Relaxed structures from a DFT study of Ga substituting for Ag at the Σ5 (310)[001] symmetric tilt grain boundary in fcc Ag; one Ga atom per 0.27 nm² of boundary, pulled along its normal at 0 K with the lateral lattice held, 40-site bicrystal 4.1 Å across at its narrowest with boundaries 13 Å apart

They can include metastable forms, forms that only their symmetry keeps from distorting, and reference structures, such as a clean host or a free molecule. Many lattices were held, and may come from another functional. Learned potentials proposed many of the starting structures, and made any amorphous part.

A periodic cell (40 Ag atoms), relaxed in RPBE with the lattice held, which leaves a tensile stress of 6.0 GPa along z:
40
Lattice="4.2114 0 0 0 6.6588 0 0 0 30.9411" pbc="T T T"
Ag 1.053 4.316 0.069
Ag 1.041 0.265 1.6
Ag 3.148 4.9 2.281
Ag 1.043 2.942 3.039
Ag 3.148 0.961 3.78
Ag 1.043 5.626 4.439
Ag 3.149 3.64 5.211
Ag 1.042 1.637 5.941
Ag 3.148 6.301 6.67
Ag 1.043 4.317 7.393
Ag 3.148 2.325 8.135
Ag 1.042 0.328 8.868
Ag 3.148 4.995 9.612
Ag 1.042 3.01 10.333
Ag 3.148 1.024 11.065
Ag 1.042 5.683 11.79
Ag 3.146 3.683 12.568
Ag 1.042 1.702 13.251
Ag 3.148 6.376 13.95
Ag 1.042 4.36 14.643
Ag 3.151 2.333 15.537
Ag 3.154 6.388 17.071
Ag 1.049 1.754 17.752
Ag 3.154 3.709 18.511
Ag 1.048 5.693 19.251
Ag 3.156 1.025 19.912
Ag 1.052 3.014 20.681
Ag 3.159 5.016 21.414
Ag 1.055 0.349 22.142
Ag 3.159 2.332 22.863
Ag 1.052 4.323 23.607
Ag 3.161 6.322 24.34
Ag 1.055 1.657 25.084
Ag 3.16 3.64 25.804
Ag 1.056 5.626 26.536
Ag 3.163 0.965 27.263
Ag 1.058 2.965 28.036
Ag 3.164 4.947 28.721
Ag 1.056 0.274 29.424
Ag 3.163 2.29 30.114
